Relaxed structures from a DFT study of Ti(NH2)I2 adsorbed on N/Ti-terminated TiN(100)

They can include metastable forms and reference structures, such as a clean host or a free molecule. Learned potentials proposed many of the starting structures, and made any amorphous part.

A slab (H2I2N49Ti49), relaxed in rev-vdW-DF2 with the first 48 atoms held:
102
Lattice="10.7848 0 0 -4.148 9.9552 0 0 0 25" pbc="T T F"
N 0.01 0 6
Ti 2.084 0.415 6
N 4.158 0.83 6
Ti 6.232 1.244 6
N 8.306 1.659 6
Ti -0.405 2.074 6
N 1.669 2.489 6
Ti 3.743 2.904 6
N 5.817 3.318 6
Ti 7.891 3.733 6
N -0.82 4.148 6
Ti 1.254 4.563 6
N 3.328 4.978 6
Ti 5.402 5.392 6
N 7.476 5.807 6
Ti -1.234 6.222 6
N 0.84 6.637 6
Ti 2.914 7.052 6
N 4.988 7.466 6
Ti 7.062 7.881 6
N -1.649 8.296 6
Ti 0.425 8.711 6
N 2.499 9.126 6
Ti 4.573 9.54 6
Ti 0.01 0 8.115
N 2.084 0.415 8.115
Ti 4.158 0.83 8.115
N 6.232 1.244 8.115
Ti 8.306 1.659 8.115
N -0.405 2.074 8.115
Ti 1.669 2.489 8.115
N 3.743 2.904 8.115
Ti 5.817 3.318 8.115
N 7.891 3.733 8.115
Ti -0.82 4.148 8.115
N 1.254 4.563 8.115
Ti 3.328 4.978 8.115
N 5.402 5.392 8.115
Ti 7.476 5.807 8.115
N -1.234 6.222 8.115
Ti 0.84 6.637 8.115
N 2.914 7.052 8.115
Ti 4.988 7.466 8.115
N 7.062 7.881 8.115
Ti -1.649 8.296 8.115
N 0.425 8.711 8.115
Ti 2.499 9.126 8.115
N 4.573 9.54 8.115
Ti 2.081 0.43 10.223
N 4.157 0.832 10.242
Ti 6.227 1.251 10.208
N 8.305 1.659 10.237
Ti -0.391 2.079 10.22
Ti 3.717 2.931 10.241
N 5.812 3.318 10.239
Ti 7.892 3.731 10.21
N 3.326 4.978 10.245
Ti 5.371 5.381 10.223
N 7.473 5.807 10.238
Ti -1.204 6.22 10.218
Ti 2.894 7.021 10.238
N 4.984 7.467 10.24
Ti 7.069 7.883 10.208
N -1.649 8.299 10.237
Ti 0.425 8.687 10.224
N 2.499 9.123 10.242
Ti 4.572 9.545 10.211
N -4.139 9.953 10.238
N 1.669 2.497 10.259
N -0.812 4.15 10.255
N 0.842 6.628 10.258
Ti 1.274 4.569 10.378
Ti 4.174 0.823 12.229
Ti 8.302 1.643 12.227
Ti 5.832 3.305 12.226
Ti 7.468 5.82 12.222
Ti 4.994 7.486 12.224
Ti -1.668 8.301 12.228
Ti 2.512 9.139 12.231
Ti 6.631 9.945 12.231
N -0.428 2.059 12.347
Ti 1.663 2.403 12.332
Ti -0.895 4.13 12.255
N -1.262 6.223 12.343
Ti 0.805 6.714 12.332
N 2.088 0.385 12.35
N 6.234 1.243 12.378
N 3.763 2.884 12.369
N 7.887 3.731 12.381
Ti 3.39 4.992 12.37
N 5.435 5.401 12.351
N 2.926 7.082 12.371
N 7.057 7.88 12.377
N 0.421 8.741 12.35
N 4.571 9.541 12.381
N 1.25 4.561 12.467
Ti 1.406 4.594 14.409
N 3.37 4.983 14.537
H 3.96 4.25 14.942
H 3.629 5.883 14.954
I 1.361 2.098 15.368
I 0.387 6.872 15.366

A slab (H2I2N49Ti49, net moment 0.4 μB), relaxed in rev-vdW-DF2 with the first 48 atoms held:
102
Lattice="10.7848 0 0 -4.148 9.9552 0 0 0 25" pbc="T T F"
N 0.01 0 6
Ti 2.084 0.415 6
N 4.158 0.83 6
Ti 6.232 1.244 6
N 8.306 1.659 6
Ti -0.405 2.074 6
N 1.669 2.489 6
Ti 3.743 2.904 6
N 5.817 3.318 6
Ti 7.891 3.733 6
N -0.82 4.148 6
Ti 1.254 4.563 6
N 3.328 4.978 6
Ti 5.402 5.392 6
N 7.476 5.807 6
Ti -1.234 6.222 6
N 0.84 6.637 6
Ti 2.914 7.052 6
N 4.988 7.466 6
Ti 7.062 7.881 6
N -1.649 8.296 6
Ti 0.425 8.711 6
N 2.499 9.126 6
Ti 4.573 9.54 6
Ti 0.01 0 8.115
N 2.084 0.415 8.115
Ti 4.158 0.83 8.115
N 6.232 1.244 8.115
Ti 8.306 1.659 8.115
N -0.405 2.074 8.115
Ti 1.669 2.489 8.115
N 3.743 2.904 8.115
Ti 5.817 3.318 8.115
N 7.891 3.733 8.115
Ti -0.82 4.148 8.115
N 1.254 4.563 8.115
Ti 3.328 4.978 8.115
N 5.402 5.392 8.115
Ti 7.476 5.807 8.115
N -1.234 6.222 8.115
Ti 0.84 6.637 8.115
N 2.914 7.052 8.115
Ti 4.988 7.466 8.115
N 7.062 7.881 8.115
Ti -1.649 8.296 8.115
N 0.425 8.711 8.115
Ti 2.499 9.126 8.115
N 4.573 9.54 8.115
N 0.009 0.002 10.242
Ti 2.08 0.421 10.208
N 4.157 0.829 10.236
Ti 6.246 1.248 10.22
Ti -0.43 2.102 10.24
N 1.664 2.488 10.238
Ti 3.744 2.901 10.21
N -0.822 4.149 10.245
Ti 1.223 4.552 10.223
N 3.325 4.978 10.238
Ti 5.432 5.391 10.217
Ti -1.254 6.191 10.238
N 0.837 6.637 10.239
Ti 2.921 7.053 10.208
N 4.987 7.469 10.237
Ti 7.062 7.858 10.223
N -1.649 8.293 10.242
Ti 0.425 8.715 10.211
N 2.498 9.123 10.238
Ti 4.569 9.556 10.223
N 8.305 1.667 10.259
N 5.825 3.32 10.255
N 7.479 5.799 10.258
Ti 7.911 3.739 10.377
Ti 4.154 0.813 12.227
Ti 1.684 2.475 12.226
Ti 3.32 4.991 12.222
Ti 0.846 6.656 12.224
Ti 4.969 7.472 12.229
Ti -1.635 8.309 12.231
Ti 2.483 9.115 12.231
Ti -4.122 9.948 12.229
N 6.209 1.23 12.347
Ti 8.3 1.572 12.331
Ti 5.741 3.3 12.254
N 5.376 5.393 12.343
Ti 7.442 5.885 12.33
N 2.086 0.414 12.378
N -0.385 2.054 12.368
N 3.739 2.902 12.381
Ti -0.757 4.162 12.371
N 1.286 4.571 12.35
N -1.222 6.252 12.371
N 2.909 7.05 12.378
N 7.058 7.912 12.35
N 0.423 8.712 12.381
N 4.577 9.511 12.35
N 7.886 3.732 12.469
Ti 8.04 3.768 14.414
N -0.779 4.154 14.54
H -0.189 3.423 14.949
H -0.516 5.055 14.95
I 8.01 1.267 15.369
I 7.025 6.052 15.37
